Relaxed structures from a DFT study of interstitial H in amorphous InGaZnO4 of low density (5.24 g/cm³)

They can include metastable forms and reference structures, such as a clean host or a free molecule. Learned potentials proposed many of the starting structures, and made any amorphous part.

A periodic cell (Ga24HIn24O96Zn24, charge +1), relaxed in r2SCAN:
169
Lattice="13.4899 0 0 0 13.4899 0 0 0 13.4899" pbc="T T T"
In 4.886 2.828 0.085
Ga 0.111 4.15 0.081
O 11.618 8.302 0.123
O 10.144 11.233 0.376
O 5.583 0.763 0.476
O 9.414 2.659 0.626
Zn 8.229 12.143 0.551
O 7.226 10.503 0.655
In 7.551 1.712 0.832
O 2.973 2.15 0.804
Ga 7.629 7.371 0.89
O 7.92 5.56 0.978
O 0.58 9.135 1.348
In 3.806 0.188 1.508
O 8.733 0.171 1.543
O 2.599 6.588 1.506
O 10.779 4.846 1.603
Zn 10.671 0.515 1.653
O 6.203 3.105 1.738
Zn 0.746 6.132 1.662
O 0.626 4.087 1.833
Ga 12.426 8.462 1.792
O 3.28 10.447 1.792
Zn 2.401 8.668 1.915
Ga 10.045 3.276 2.256
Ga 10.469 11.024 2.268
Ga 7.374 10.035 2.381
O 7.645 8.14 2.558
O 11.344 2.073 2.672
In 1.858 2.694 2.705
O 5.546 6.263 2.702
O 12.801 6.885 2.692
In 7.019 4.702 2.765
O 11.269 9.443 2.825
O 11.275 12.53 2.839
O 2.474 0.718 3.021
Ga 11.402 5.746 3.066
O 8.92 10.539 3.149
O 5.774 9.861 3.239
O 8.617 3.385 3.33
In 3.56 5.836 3.254
Ga 4.199 10.864 3.32
O 4.592 12.687 3.284
Ga 5.602 7.982 3.421
O 3.63 8.015 3.46
O 3.366 3.791 3.593
Zn 9.573 8.602 3.634
Ga 12.221 2.633 4.195
O 10.32 6.829 4.161
O 0.512 2.204 4.272
Ga 3.632 0.36 4.406
O 11.882 4.46 4.351
Zn 11.905 12.901 4.538
O 7.339 5.304 4.761
H 11.687 10.055 4.938
O 3.39 10.459 4.897
Zn 8.623 3.705 5.177
O 4.393 1.747 5.296
O 5.663 7.957 5.304
Zn 3.446 8.571 5.33
O 11.715 1.24 5.397
O 3.774 5.611 5.383
Ga 3.871 3.571 5.473
Zn 8.781 6.486 5.49
O 8.693 8.719 5.532
O 13.445 12.358 5.561
In 0.649 0.812 5.816
O 11.389 10.402 5.796
Zn 2.189 11.485 5.939
O 2.69 13.346 5.947
In 5.727 5.885 6.13
In 11.665 5.925 6.068
O 9.831 4.95 6.21
Ga 7.033 8.582 6.399
O 5.488 3.863 6.504
O 2.404 3.668 6.622
Ga 10.157 9.251 6.622
O 8.74 2.569 6.708
Zn 2.033 5.689 6.669
O 2.517 7.707 6.697
Zn 10.397 1.402 6.823
O 0.035 5.806 6.812
O 7.423 6.828 7.045
Zn 13.037 11.094 7.026
Zn 4.277 0.877 7.061
O 10.965 7.695 7.085
O 1.386 10.478 7.292
O 6.142 0.721 7.594
In 6.81 2.739 7.642
O 0.559 1.569 7.656
O 6.415 9.562 7.771
Ga 9.754 4.096 7.871
Ga 1.748 8.811 7.921
O 10.204 0.042 8.131
Ga 1.972 2.694 8.107
O 9.534 10.126 8.095
O 10.979 2.719 8.347
Zn 10.477 11.766 8.485
O 3.432 1.671 8.602
O 8.045 4.317 8.649
Zn 13.413 6.394 8.62
O 5.148 6.654 8.585
O 10.808 5.46 8.675
O 2.079 5.726 8.746
O 12.244 11.091 8.748
O 0.218 8.307 8.767
Zn 12.863 2.3 9.007
Zn 10.475 7.368 8.951
Zn 5.057 8.846 8.98
Ga 6.843 0.063 9.146
In 7.162 6.243 9.103
In 7.908 9.694 9.344
Ga 3.5 6.654 9.359
O 3.121 8.579 9.355
O 7.619 11.935 9.49
O 5.846 3.107 9.569
O 1.058 3.185 9.618
O 8.661 7.613 9.62
O 8.086 1.349 9.728
In 10.189 1.225 9.88
Ga 4.571 1.892 10.027
In 12.683 9.631 10.085
O 5.373 0.225 10.313
Zn 11.196 4.623 10.325
O 12.991 5.646 10.416
O 6.31 8.783 10.424
O 12.168 1.309 10.532
In 7.72 3.259 10.619
In 1.454 4.908 10.667
O 11.108 8.31 10.687
O 9.868 3.23 11.025
O 7.526 5.483 11.095
Ga 8.457 12.131 11.11
O 10.163 12.785 11.076
O 2.992 6.399 11.181
Zn 2.198 8.37 11.202
Zn 8.982 6.859 11.424
O 8.608 10.286 11.392
O 0.335 8.544 11.537
O 3.866 2.165 11.707
O 10.554 5.806 11.914
In 12.361 7.022 12.01
O 12.077 10.712 12.014
O 5.205 10.9 12.193
In 5.434 12.972 12.244
Ga 12.556 1.451 12.282
O 1.569 10.954 12.282
O 0.887 0.983 12.43
O 1.549 3.842 12.449
In 6.673 9.391 12.368
Zn 1.496 12.748 12.421
O 7.538 12.994 12.408
Ga 2.256 2.183 12.546
In 10.249 9.418 12.495
Ga 11.177 12.229 12.533
O 6.88 3.027 12.568
O 12.23 3.145 12.924
In 6.618 5.166 12.893
O 8.587 8.086 12.949
O 3.106 8.6 12.918
In 10.303 4.093 13.003
Zn 0.196 9.815 13.056
O 4.637 4.867 13.233
In 3.846 6.734 13.233
In 3.441 10.623 13.216
O 3.387 12.82 13.167
O 11.753 0.219 13.407
O 13.481 5.945 13.354
O 5.997 7.486 13.374

A periodic cell (Ga24HIn24O96Zn24, charge +1), relaxed in HSE06:
169
Lattice="13.4899 0 0 0 13.4899 0 0 0 13.4899" pbc="T T T"
In 4.889 2.845 0.068
Ga 0.102 4.137 0.066
O 11.619 8.309 0.113
O 10.152 11.235 0.386
O 5.583 0.782 0.463
Zn 8.238 12.158 0.545
O 9.39 2.688 0.614
O 7.265 10.5 0.666
In 7.544 1.73 0.839
O 2.985 2.17 0.795
Ga 7.625 7.382 0.869
O 7.898 5.573 0.956
O 0.569 9.138 1.347
In 3.823 0.218 1.504
O 8.73 0.198 1.528
O 2.604 6.578 1.509
O 10.767 4.846 1.609
Zn 0.749 6.114 1.637
Zn 10.681 0.504 1.655
O 6.198 3.114 1.726
O 0.635 4.068 1.808
Ga 12.424 8.454 1.785
O 3.268 10.45 1.817
Zn 2.39 8.67 1.92
Ga 10.043 3.271 2.241
Ga 10.469 11.014 2.274
Ga 7.392 10.028 2.386
O 7.654 8.138 2.541
O 11.34 2.076 2.663
In 1.849 2.697 2.711
In 7.041 4.701 2.729
O 5.556 6.251 2.724
O 12.807 6.875 2.669
O 11.261 9.429 2.812
O 11.267 12.52 2.842
O 2.499 0.744 3.006
Ga 11.421 5.734 3.061
In 3.569 5.834 3.243
O 5.777 9.855 3.206
O 8.926 10.534 3.166
O 8.612 3.368 3.309
Ga 4.213 10.868 3.323
O 4.586 12.694 3.275
Ga 5.601 7.985 3.402
O 3.636 8.004 3.452
O 3.329 3.807 3.605
Zn 9.583 8.587 3.639
Ga 12.215 2.623 4.192
O 10.363 6.819 4.176
O 0.5 2.164 4.263
O 11.899 4.452 4.346
Ga 3.636 0.367 4.398
Zn 11.864 12.921 4.548
O 7.392 5.309 4.709
O 3.457 10.444 4.918
H 11.698 10.027 4.952
Zn 8.639 3.69 5.156
O 4.368 1.754 5.304
O 5.682 7.951 5.28
Zn 3.476 8.544 5.33
O 11.673 1.255 5.386
O 3.806 5.62 5.362
Ga 3.865 3.583 5.473
Zn 8.811 6.482 5.505
O 8.694 8.683 5.546
O 13.392 12.374 5.576
In 0.65 0.781 5.804
O 11.4 10.362 5.809
O 2.695 13.331 5.928
In 5.779 5.851 6.004
Zn 2.301 11.458 6.002
In 11.667 5.923 6.051
O 9.848 4.93 6.206
Ga 7.028 8.557 6.407
O 5.514 3.862 6.466
O 2.426 3.706 6.642
Ga 10.156 9.235 6.63
O 8.715 2.567 6.696
Zn 2.031 5.712 6.693
O 2.512 7.722 6.702
Zn 10.365 1.395 6.826
O 0.02 5.821 6.81
O 7.378 6.788 7.033
Zn 13.067 11.093 7.031
Zn 4.28 0.874 7.065
O 10.938 7.668 7.084
O 1.422 10.491 7.321
O 6.142 0.725 7.607
O 0.577 1.574 7.621
In 6.802 2.738 7.631
O 6.422 9.538 7.772
Ga 9.748 4.085 7.869
Ga 1.761 8.815 7.945
O 10.203 0.038 8.141
Ga 1.973 2.702 8.096
O 9.528 10.12 8.092
O 10.965 2.709 8.345
Zn 10.487 11.758 8.47
O 3.429 1.678 8.6
O 8.037 4.295 8.644
Zn 13.413 6.417 8.617
O 10.767 5.45 8.689
O 5.157 6.7 8.741
O 12.249 11.078 8.748
O 2.08 5.752 8.772
O 0.209 8.329 8.757
Zn 12.866 2.267 8.983
Zn 10.436 7.353 8.95
Zn 5.071 8.829 9.017
In 7.158 6.206 9.088
Ga 6.842 0.07 9.159
In 7.905 9.711 9.344
Ga 3.487 6.669 9.425
O 3.105 8.587 9.384
O 7.625 11.945 9.491
O 5.856 3.081 9.558
O 1.04 3.207 9.582
O 8.616 7.608 9.608
O 8.091 1.338 9.756
In 10.19 1.224 9.879
Ga 4.568 1.886 10.025
In 12.659 9.619 10.081
O 5.365 0.22 10.324
Zn 11.18 4.632 10.33
O 12.98 5.661 10.412
O 12.162 1.314 10.527
O 6.314 8.91 10.455
In 7.72 3.246 10.619
In 1.425 4.908 10.658
O 11.094 8.303 10.685
O 9.858 3.228 11.027
O 7.525 5.471 11.084
Ga 8.463 12.137 11.108
O 10.155 12.812 11.103
O 2.946 6.399 11.222
Zn 2.184 8.392 11.237
Zn 8.971 6.861 11.417
O 8.638 10.3 11.391
O 0.311 8.55 11.531
O 3.863 2.184 11.698
O 10.547 5.803 11.923
In 12.348 7.023 12.01
O 12.06 10.713 12.007
Ga 12.564 1.441 12.273
O 5.197 10.916 12.278
O 1.577 10.953 12.306
In 5.43 12.971 12.251
O 0.897 0.987 12.41
O 1.523 3.83 12.42
In 6.681 9.428 12.391
Zn 1.52 12.753 12.424
O 7.521 12.971 12.402
Ga 2.259 2.191 12.547
In 10.25 9.422 12.495
Ga 11.171 12.228 12.537
O 6.871 3.039 12.561
O 12.223 3.129 12.923
In 6.618 5.172 12.871
O 8.591 8.092 12.939
O 3.111 8.605 12.943
In 10.31 4.085 12.992
Zn 0.179 9.823 13.05
O 4.651 4.886 13.228
In 3.844 6.74 13.236
O 3.39 12.827 13.191
O 13.455 5.928 13.343
In 3.428 10.628 13.253
O 11.775 0.208 13.402
O 5.997 7.504 13.365

A periodic cell (Ga24HIn24O96Zn24, charge -1), relaxed in r2SCAN:
169
Lattice="13.4899 0 0 0 13.4899 0 0 0 13.4899" pbc="T T T"
O 11.582 8.25 0.033
In 4.923 2.858 0.093
Ga 0.133 4.168 0.087
O 10.114 11.225 0.339
O 5.618 0.781 0.499
O 9.427 2.67 0.614
O 7.244 10.474 0.647
Zn 8.212 12.142 0.578
In 7.588 1.716 0.849
O 3.014 2.178 0.826
Ga 7.707 7.391 0.875
O 7.961 5.571 0.972
O 0.412 9.293 1.307
O 2.665 6.202 1.444
O 8.802 0.168 1.544
In 3.859 0.215 1.558
O 10.798 4.826 1.589
Zn 0.81 6.176 1.639
O 6.238 3.135 1.746
Ga 12.328 8.449 1.706
Zn 10.757 0.422 1.815
O 0.582 4.064 1.845
O 3.139 10.616 1.936
Ga 10.071 3.249 2.244
Ga 10.358 10.995 2.224
Ga 7.386 9.999 2.383
O 7.888 8.177 2.506
O 12.81 6.904 2.6
Zn 1.834 9.326 2.596
O 11.345 2.049 2.722
In 1.863 2.707 2.715
O 5.578 6.315 2.739
O 11.077 9.354 2.681
In 7.055 4.743 2.766
O 11.39 12.343 2.863
O 2.512 0.727 3.038
Ga 11.46 5.729 3.027
O 5.728 9.815 3.148
O 8.812 10.75 3.164
O 8.643 3.385 3.319
In 3.577 5.787 3.255
O 4.67 12.742 3.344
Ga 4.244 10.937 3.395
O 3.524 7.951 3.452
Ga 5.388 8.008 3.523
O 3.401 3.74 3.618
Zn 9.568 8.521 3.626
H 1.15 9.056 4.067
Ga 12.251 2.662 4.222
O 10.393 6.77 4.186
O 0.536 2.192 4.258
O 11.974 4.496 4.317
Ga 3.636 0.399 4.455
Zn 11.999 11.838 4.556
O 7.391 5.266 4.772
O 3.395 10.513 4.932
Zn 2.621 8.692 5.032
Zn 8.656 3.663 5.175
O 4.474 1.757 5.33
O 5.834 7.912 5.292
O 3.809 5.575 5.389
Ga 3.91 3.56 5.499
Zn 8.832 6.443 5.499
O 8.797 8.755 5.504
O 0.139 12.233 5.531
O 11.809 1.454 5.556
In 0.416 0.779 5.795
O 11.447 10.617 5.941
Zn 2.135 11.554 5.93
In 11.694 5.959 6.005
O 2.734 13.388 6.002
In 5.764 5.909 6.107
O 9.895 4.901 6.198
Ga 7.149 8.58 6.378
O 5.526 3.893 6.541
O 2.425 3.645 6.63
O 2.38 7.677 6.594
Ga 10.283 9.345 6.551
O 8.757 2.548 6.721
Zn 2.041 5.662 6.659
O 0.026 5.725 6.82
Zn 10.437 1.413 6.858
O 7.514 6.816 7.039
O 11.026 7.74 7.034
Zn 4.268 0.82 7.079
Zn 13.094 10.957 7.073
O 1.462 10.45 7.327
O 6.144 0.711 7.62
In 6.821 2.726 7.644
O 0.58 1.473 7.678
O 6.494 9.545 7.746
Ga 9.785 4.097 7.874
Ga 1.78 8.764 7.917
Ga 1.977 2.629 8.077
O 9.602 10.087 8.11
O 10.25 0.047 8.159
Zn 10.559 11.745 8.345
O 10.997 2.745 8.443
O 3.451 1.652 8.623
O 8.068 4.29 8.648
Zn 13.407 6.381 8.593
O 5.2 6.646 8.587
O 10.774 5.499 8.687
O 2.126 5.717 8.723
O 0.229 8.288 8.762
O 12.331 11.165 8.819
Zn 10.479 7.423 8.883
Zn 5.108 8.819 8.919
Zn 12.895 2.235 9.027
In 7.217 6.223 9.077
Ga 6.847 0.066 9.173
O 3.165 8.535 9.303
In 7.947 9.708 9.336
Ga 3.55 6.618 9.372
O 7.63 11.943 9.501
O 5.864 3.087 9.585
O 1.081 3.161 9.591
O 8.675 7.623 9.611
O 8.102 1.336 9.751
In 10.212 1.214 9.918
Ga 4.581 1.88 10.044
In 12.704 9.634 10.068
O 5.377 0.209 10.346
Zn 11.208 4.594 10.29
O 13.014 5.62 10.385
O 6.312 8.845 10.407
O 12.198 1.284 10.582
In 7.737 3.249 10.63
In 1.48 4.885 10.633
O 11.134 8.311 10.642
O 9.878 3.216 11.043
O 7.564 5.476 11.075
Ga 8.462 12.144 11.125
O 2.998 6.374 11.171
Zn 2.235 8.35 11.175
O 10.14 12.855 11.165
Zn 9.03 6.846 11.389
O 8.62 10.301 11.374
O 0.368 8.561 11.52
O 3.886 2.142 11.73
O 10.59 5.789 11.884
In 12.392 7.011 11.954
O 12.06 10.732 12.002
Ga 12.579 1.438 12.336
O 5.165 10.888 12.297
O 1.601 10.971 12.325
In 5.415 12.951 12.282
O 1.549 3.837 12.431
In 6.644 9.384 12.369
In 10.246 9.42 12.442
O 7.515 12.975 12.429
O 0.917 0.99 12.483
Zn 1.545 12.762 12.488
Ga 2.283 2.199 12.582
O 6.915 3.038 12.583
Ga 11.176 12.248 12.571
O 3.24 8.596 12.794
O 12.252 3.148 12.932
In 6.656 5.204 12.882
O 8.604 8.075 12.883
In 10.328 4.096 12.996
Zn 0.156 9.878 12.994
O 4.68 4.871 13.124
O 3.411 12.804 13.247
O 0.012 5.962 13.334
In 3.842 6.73 13.3
In 3.41 10.566 13.349
O 6.046 7.477 13.398
O 11.808 0.196 13.48

A periodic cell (Ga24HIn24O96Zn24, charge -1), relaxed in HSE06:
169
Lattice="13.4899 0 0 0 13.4899 0 0 0 13.4899" pbc="T T T"
O 11.567 8.248 0.023
In 4.931 2.872 0.071
Ga 0.13 4.157 0.073
O 10.115 11.228 0.349
O 5.622 0.797 0.482
O 9.404 2.701 0.603
O 7.262 10.462 0.647
Zn 8.212 12.148 0.582
O 3.029 2.195 0.813
In 7.582 1.733 0.858
Ga 7.703 7.408 0.86
O 7.941 5.59 0.964
O 0.323 9.389 1.326
O 2.678 6.195 1.447
In 3.879 0.241 1.549
O 8.799 0.195 1.526
O 10.8 4.819 1.595
Zn 0.817 6.161 1.617
O 6.234 3.143 1.734
Ga 12.292 8.455 1.699
Zn 10.763 0.406 1.83
O 0.598 4.048 1.823
O 3.113 10.633 1.945
Ga 10.065 3.246 2.231
Ga 10.33 10.992 2.237
Ga 7.381 10.004 2.387
O 7.901 8.191 2.49
O 12.811 6.912 2.57
Zn 1.725 9.465 2.619
O 11.328 2.048 2.726
In 1.867 2.71 2.717
In 7.07 4.742 2.739
O 11.02 9.335 2.671
O 5.589 6.303 2.762
O 11.386 12.319 2.874
O 2.55 0.755 3.027
Ga 11.488 5.716 3.02
O 5.71 9.805 3.118
O 8.767 10.827 3.149
O 8.635 3.367 3.3
In 3.589 5.783 3.252
O 4.671 12.742 3.325
Ga 4.243 10.94 3.387
O 3.532 7.92 3.478
Ga 5.38 8.006 3.521
O 3.373 3.755 3.632
Zn 9.56 8.456 3.622
H 1.123 9.088 4.089
O 0.527 2.156 4.235
Ga 12.251 2.655 4.212
O 10.427 6.742 4.192
O 12.007 4.491 4.31
Ga 3.66 0.408 4.448
Zn 12.011 11.812 4.563
O 7.438 5.268 4.732
O 3.396 10.511 4.918
Zn 2.649 8.681 5.034
Zn 8.665 3.647 5.157
O 4.478 1.767 5.333
O 5.869 7.905 5.274
O 3.846 5.571 5.382
Ga 3.917 3.566 5.504
Zn 8.862 6.429 5.527
O 8.806 8.727 5.507
O 0.144 12.241 5.54
O 11.805 1.465 5.556
In 0.387 0.777 5.788
O 11.464 10.589 5.948
In 5.815 5.882 6.008
In 11.704 5.942 5.998
Zn 2.17 11.556 5.957
O 2.779 13.374 5.989
O 9.918 4.875 6.196
Ga 7.157 8.56 6.386
O 5.559 3.896 6.52
O 2.446 3.662 6.644
O 2.368 7.686 6.604
Ga 10.289 9.329 6.55
O 8.742 2.54 6.71
Zn 2.049 5.672 6.68
O 0.02 5.733 6.823
Zn 10.42 1.403 6.857
O 7.489 6.783 7.033
O 11.007 7.712 7.026
Zn 4.277 0.801 7.079
Zn 13.116 10.951 7.085
O 1.486 10.455 7.343
O 6.153 0.712 7.635
In 6.818 2.72 7.638
O 0.6 1.467 7.656
O 6.507 9.524 7.747
Ga 9.782 4.079 7.872
Ga 1.794 8.77 7.936
Ga 1.986 2.627 8.069
O 9.594 10.077 8.097
O 10.262 0.038 8.166
Zn 10.565 11.731 8.333
O 10.992 2.731 8.438
O 3.456 1.652 8.62
O 8.065 4.268 8.645
Zn 13.422 6.403 8.592
O 10.736 5.487 8.695
O 2.135 5.733 8.746
O 5.212 6.68 8.723
O 0.23 8.308 8.762
O 12.33 11.146 8.823
Zn 10.446 7.409 8.877
Zn 12.904 2.207 9.013
Zn 5.123 8.809 8.95
In 7.218 6.188 9.068
Ga 6.851 0.069 9.188
O 3.155 8.54 9.328
In 7.949 9.721 9.336
Ga 3.543 6.631 9.427
O 7.643 11.952 9.498
O 5.88 3.058 9.579
O 1.072 3.177 9.559
O 8.639 7.617 9.601
O 8.112 1.324 9.778
In 10.217 1.21 9.914
Ga 4.584 1.87 10.042
In 12.681 9.618 10.069
Zn 11.196 4.605 10.293
O 5.375 0.201 10.357
O 13.01 5.632 10.383
O 6.317 8.96 10.43
O 12.195 1.288 10.581
In 7.742 3.235 10.632
In 1.46 4.882 10.623
O 11.123 8.298 10.639
O 9.876 3.213 11.042
O 7.568 5.462 11.07
Ga 8.469 12.145 11.123
O 2.956 6.372 11.204
Zn 2.216 8.362 11.206
O 10.13 12.881 11.19
Zn 9.025 6.845 11.382
O 8.654 10.31 11.362
O 0.341 8.569 11.526
O 3.884 2.163 11.718
O 10.588 5.781 11.893
In 12.381 7.009 11.957
O 12.031 10.735 11.991
Ga 12.59 1.423 12.331
O 1.606 10.972 12.342
In 5.412 12.94 12.287
O 1.529 3.827 12.405
In 6.64 9.406 12.387
In 10.241 9.424 12.442
O 5.151 10.893 12.36
O 7.498 12.939 12.424
O 0.93 0.993 12.464
Zn 1.577 12.769 12.485
Ga 2.289 2.206 12.579
O 6.913 3.051 12.577
Ga 11.162 12.249 12.58
O 3.23 8.592 12.821
O 12.253 3.128 12.936
In 6.664 5.211 12.867
O 8.607 8.079 12.873
In 10.344 4.08 12.984
Zn 0.128 9.908 12.984
O 4.699 4.887 13.12
O 13.484 5.947 13.325
In 3.836 6.728 13.303
O 3.42 12.812 13.264
O 6.047 7.492 13.391
In 3.395 10.56 13.37
O 11.829 0.183 13.477

A periodic cell (Ga24HIn24O96Zn24, charge +1), relaxed in r2SCAN:
169
Lattice="13.4899 0 0 0 13.4899 0 0 0 13.4899" pbc="T T T"
In 4.944 2.856 0.098
Ga 0.153 4.165 0.09
O 11.617 8.292 0.072
O 10.114 11.235 0.322
O 5.654 0.776 0.5
Zn 8.248 12.18 0.467
O 9.444 2.611 0.644
O 7.206 10.543 0.613
O 3.036 2.18 0.825
In 7.586 1.717 0.933
Ga 7.721 7.439 0.883
O 7.94 5.626 1.051
O 0.49 9.182 1.418
In 3.873 0.227 1.534
O 2.606 6.622 1.529
O 10.793 4.801 1.611
O 8.757 0.106 1.664
Zn 0.751 6.148 1.686
Zn 10.766 0.443 1.793
O 6.231 3.13 1.787
O 0.678 4.112 1.841
Ga 12.337 8.436 1.76
O 3.277 10.412 1.804
Zn 2.332 8.678 1.929
Ga 10.451 10.999 2.151
Ga 10.061 3.234 2.276
Ga 7.312 10.064 2.328
O 7.971 8.332 2.476
O 11.341 2.039 2.746
In 1.876 2.689 2.732
O 5.561 6.368 2.747
O 12.767 6.901 2.688
O 10.97 9.339 2.68
In 7.029 4.743 2.809
O 11.373 12.354 2.883
O 2.513 0.714 3.016
O 8.7 11.152 3.009
H 8.521 12.121 2.965
Ga 11.447 5.676 3.068
O 5.749 9.831 3.225
O 8.625 3.378 3.34
In 3.556 5.819 3.269
Ga 4.162 10.89 3.332
O 4.622 12.686 3.307
O 3.501 8.012 3.549
Ga 5.405 8.023 3.544
O 3.402 3.785 3.595
Zn 9.583 8.353 3.663
O 10.343 6.679 4.222
O 0.543 2.175 4.264
Ga 12.252 2.629 4.253
Ga 3.627 0.373 4.44
O 11.995 4.467 4.355
Zn 12.001 11.884 4.589
O 7.352 5.277 4.805
O 3.339 10.493 4.896
Zn 8.644 3.627 5.197
O 4.449 1.758 5.292
O 3.807 5.601 5.387
O 5.693 7.977 5.364
Zn 3.242 8.652 5.375
O 8.742 8.901 5.428
Ga 3.911 3.564 5.492
O 11.813 1.406 5.568
Zn 8.828 6.374 5.586
O 0.142 12.227 5.558
In 0.438 0.771 5.817
O 11.451 10.606 5.925
Zn 2.11 11.545 5.938
O 2.742 13.368 5.993
In 11.702 5.913 6.063
O 9.908 4.849 6.219
In 5.737 5.921 6.185
Ga 7.131 8.622 6.354
O 5.509 3.893 6.548
Ga 10.25 9.367 6.527
O 2.428 3.655 6.628
Zn 2.052 5.648 6.695
O 2.514 7.657 6.741
O 8.752 2.538 6.755
O 0.058 5.794 6.84
Zn 10.441 1.402 6.876
O 7.521 6.874 7.026
O 10.916 7.714 6.979
Zn 4.279 0.831 7.059
Zn 13.084 10.94 7.091
O 1.457 10.42 7.322
O 6.152 0.733 7.604
O 0.592 1.485 7.688
In 6.82 2.748 7.665
O 6.477 9.569 7.741
Ga 9.795 4.084 7.908
Ga 1.777 8.767 7.982
Ga 1.99 2.638 8.084
O 9.607 10.087 8.108
O 10.243 0.039 8.176
Zn 10.573 11.743 8.377
O 11.008 2.738 8.461
O 5.206 6.64 8.538
O 3.473 1.672 8.607
Zn 13.401 6.365 8.641
O 8.08 4.333 8.665
O 10.84 5.503 8.673
O 2.142 5.714 8.765
O 0.226 8.278 8.8
O 12.337 11.144 8.84
Zn 10.493 7.432 8.871
Zn 5.101 8.858 8.928
Ga 6.859 0.078 9.149
Zn 12.914 2.225 9.051
In 7.217 6.262 9.103
In 7.952 9.704 9.316
Ga 3.572 6.634 9.367
O 3.178 8.552 9.371
O 7.625 11.942 9.472
O 5.872 3.121 9.597
O 1.101 3.154 9.61
O 8.707 7.621 9.621
O 8.105 1.351 9.758
In 10.216 1.221 9.923
Ga 4.59 1.902 10.034
In 12.732 9.641 10.117
O 5.392 0.237 10.326
Zn 11.217 4.609 10.308
O 13.035 5.61 10.433
O 6.339 8.772 10.386
O 12.199 1.287 10.604
In 7.737 3.264 10.648
In 1.51 4.878 10.646
O 11.151 8.305 10.663
O 9.881 3.228 11.059
O 7.548 5.497 11.108
Ga 8.483 12.149 11.072
O 10.172 12.826 11.131
O 3.063 6.387 11.194
Zn 2.234 8.328 11.214
Zn 9.047 6.834 11.399
O 8.62 10.306 11.367
O 0.377 8.547 11.568
O 3.909 2.184 11.729
O 10.597 5.779 11.923
In 12.395 7.005 11.989
O 12.096 10.715 12.041
O 5.211 10.902 12.163
In 5.454 12.98 12.248
In 6.691 9.397 12.325
Ga 12.592 1.435 12.352
In 10.271 9.413 12.418
O 1.582 10.974 12.357
O 7.558 13.022 12.372
O 0.929 1 12.506
O 1.586 3.858 12.454
Ga 11.211 12.244 12.535
Zn 1.532 12.766 12.499
Ga 2.303 2.203 12.579
O 6.927 3.071 12.62
In 6.679 5.211 12.93
O 8.622 8.092 12.887
O 3.109 8.602 12.941
O 12.27 3.13 12.983
In 10.341 4.057 13.014
Zn 0.206 9.82 13.087
In 3.474 10.624 13.23
O 3.444 12.826 13.207
O 4.704 4.911 13.318
In 3.885 6.757 13.265
O 13.486 5.959 13.382
O 6.052 7.542 13.417
O 11.792 0.19 13.483
